Relaxed point defects in IrEr6Rb7S14 (R-3)

Each is one defect in a periodic cell, named by the atoms that it adds and removes. Nearby atoms may have rearranged, and its site needn't be the most stable one. Unless it was free, the lattice is the bulk crystal's, which may come from another functional.

Ir in place of one Rb atom (Er12Ir3Rb13S28, charge +2, atomic moments summing to 1.6 μB), relaxed in r2SCAN:
56
Lattice="-5.2339 -9.0653 0 -10.4677 0 0 0 -6.0435 -15.2602" pbc="T T T"
Er -12.757 -12.469 -15.251
Er -9.669 -9.947 -15.257
Er -9.026 -13.864 -15.189
Er -7.016 -7.195 -15.226
Er -6.047 -11.571 -15.127
Er -2.666 -8.476 -15.075
Ir -0.062 -6.03 -15.136
S -3.79 -10.692 -13.892
S -7.386 -9.518 -13.904
S -4.583 -7.023 -13.887
S -8.478 -5.587 -13.811
S -6.69 -13.585 -13.705
S -10.519 -12.077 -13.74
S -11.037 -7.996 -13.72
Rb -14.849 -12.897 -11.379
Rb -8.198 -11.661 -11.421
Rb -11.924 -10.302 -11.418
Rb -5.216 -9.091 -11.431
Rb -8.899 -7.854 -11.361
Rb -2.31 -6.457 -11.356
Rb -6.007 -5.208 -11.446
S -12.448 -12.452 -8.976
S -5.915 -11.256 -9.013
S -9.729 -10.091 -8.956
S -2.929 -8.612 -9.003
S -6.679 -7.357 -9.036
S -10.415 -6.024 -9.047
S -3.782 -4.64 -9.004
Er -14.167 -10.77 -7.614
Er -7.469 -9.528 -7.555
Er -11.106 -8.134 -7.62
Er -4.443 -6.895 -7.579
Er -8.116 -5.58 -7.623
Er -1.562 -4.314 -7.593
Ir -5.131 -3.033 -7.63
S -11.678 -10.743 -6.283
S -5.886 -4.881 -6.249
S -3.12 -2.652 -6.201
S -5.18 -9.05 -6.125
S -8.913 -7.749 -6.125
S -12.65 -6.501 -6.11
S -9.497 -3.847 -6.054
Ir -7.434 -3.235 -4.961
Rb -13.342 -8.908 -3.785
Rb -6.691 -7.09 -3.795
Rb -0.666 -2.15 -3.782
Rb -9.6 -9.944 -3.718
Rb -10.394 -5.976 -3.736
Rb -3.841 -4.814 -3.725
S -6.617 -3.119 -2.926
S -11.238 -8.204 -1.421
S -12.021 -4.252 -1.428
S -7.292 -9.404 -1.33
S -4.548 -7.17 -1.336
S -8.25 -5.69 -1.335
S -9.28 -1.523 -1.242

Ir in place of one Rb atom (Er12Ir3Rb13S28, charge +3, atomic moments summing to 0.8 μB), loosely relaxed in r2SCAN:
56
Lattice="-5.2339 -9.0653 0 -10.4677 0 0 0 -6.0435 -15.2602" pbc="T T T"
Er -9.01 -13.873 -15.221
Er -7.014 -7.155 -15.164
Ir -0.013 -6.016 -15.153
Er -6.024 -11.599 -15.075
Er -2.63 -8.467 -15.076
S -3.761 -10.68 -13.897
S -7.362 -9.522 -13.91
S -4.565 -7.023 -13.906
S -10.487 -12.075 -13.767
S -8.476 -5.54 -13.795
S -6.684 -13.635 -13.706
S -10.99 -7.988 -13.743
Rb -5.993 -5.203 -11.461
Rb -14.842 -12.898 -11.371
Rb -8.188 -11.687 -11.419
Rb -11.901 -10.302 -11.438
Rb -5.211 -9.096 -11.444
Rb -8.895 -7.863 -11.363
Rb -2.32 -6.478 -11.357
S -12.436 -12.458 -8.968
S -5.907 -11.29 -8.991
S -13.395 -8.634 -8.993
S -6.66 -7.372 -9.024
S -10.453 -6.028 -9.038
S -3.813 -4.657 -8.984
S -9.732 -10.095 -8.947
Er -8.162 -5.625 -7.687
Er -14.157 -10.805 -7.606
Er -11.109 -8.133 -7.606
Er -4.411 -6.965 -7.599
Er -1.609 -4.328 -7.583
Ir -5.109 -3.036 -7.622
Er -7.462 -9.549 -7.545
S -11.653 -10.733 -6.262
S -5.985 -4.776 -6.242
S -3.124 -2.653 -6.173
S -5.171 -9.067 -6.116
S -8.914 -7.756 -6.127
S -12.684 -6.493 -6.084
S -9.482 -3.907 -6.071
Ir -7.417 -3.31 -5.03
Rb -13.381 -8.802 -3.762
Rb -6.702 -7.179 -3.785
Rb -0.618 -2.185 -3.778
Rb -9.57 -9.928 -3.693
Rb -10.404 -6.007 -3.718
Rb -3.942 -4.731 -3.662
S -6.966 -2.848 -2.994
S -11.242 -8.216 -1.418
S -8.179 -5.688 -1.353
S -12.002 -4.238 -1.442
S -7.257 -9.398 -1.343
S -4.526 -7.135 -1.345
S -9.253 -1.547 -1.257
Er -12.733 -6.405 -0.005
Er -9.636 -3.927 -0.005

Ir in place of one Rb atom (Er12Ir3Rb13S28, charge +1, atomic moments summing to 0.9 μB), loosely relaxed in r2SCAN:
56
Lattice="-5.2339 -9.0653 0 -10.4677 0 0 0 -6.0435 -15.2602" pbc="T T T"
Er -9.033 -13.875 -15.194
Er -6.067 -11.533 -15.186
Ir -0.103 -6.037 -15.161
Er -2.698 -8.496 -15.105
S -3.8 -10.719 -13.914
S -7.415 -9.532 -13.93
S -4.593 -7.037 -13.911
S -8.452 -5.67 -13.902
S -6.701 -13.544 -13.721
S -10.541 -12.09 -13.735
S -11.081 -7.997 -13.732
Rb -6.008 -5.23 -11.467
Rb -14.836 -12.95 -11.426
Rb -8.196 -11.659 -11.422
Rb -11.951 -10.288 -11.425
Rb -5.228 -9.103 -11.449
Rb -8.904 -7.84 -11.396
Rb -2.312 -6.43 -11.353
S -6.676 -7.35 -9.058
S -12.444 -12.462 -8.997
S -5.891 -11.264 -9.04
S -9.739 -10.103 -8.964
S -2.938 -8.591 -9.018
S -10.419 -6.034 -9.024
S -3.766 -4.616 -8.984
Er -14.114 -10.789 -7.582
Er -7.451 -9.536 -7.583
Er -11.123 -8.188 -7.596
Er -4.437 -6.862 -7.58
Er -8.096 -5.565 -7.614
Er -1.505 -4.295 -7.571
Ir -5.158 -3.038 -7.62
S -11.728 -10.732 -6.23
S -5.889 -4.885 -6.219
S -3.129 -2.645 -6.212
S -5.187 -9.038 -6.131
S -8.902 -7.748 -6.143
S -12.641 -6.495 -6.1
S -9.409 -3.805 -6.003
Ir -7.317 -3.167 -4.629
Rb -9.586 -9.919 -3.759
Rb -13.363 -8.88 -3.796
Rb -6.718 -7.08 -3.806
Rb -10.376 -5.947 -3.757
Rb -0.68 -2.156 -3.792
Rb -3.868 -4.777 -3.726
S -6.453 -2.996 -2.566
S -11.23 -8.189 -1.46
S -4.58 -7.176 -1.354
S -12.038 -4.281 -1.432
S -7.33 -9.414 -1.345
S -8.296 -5.711 -1.339
S -9.329 -1.522 -1.244
Er -6.944 -1.27 -0.156
Er -12.775 -6.488 -0.002
Er -9.707 -3.915 -0.003
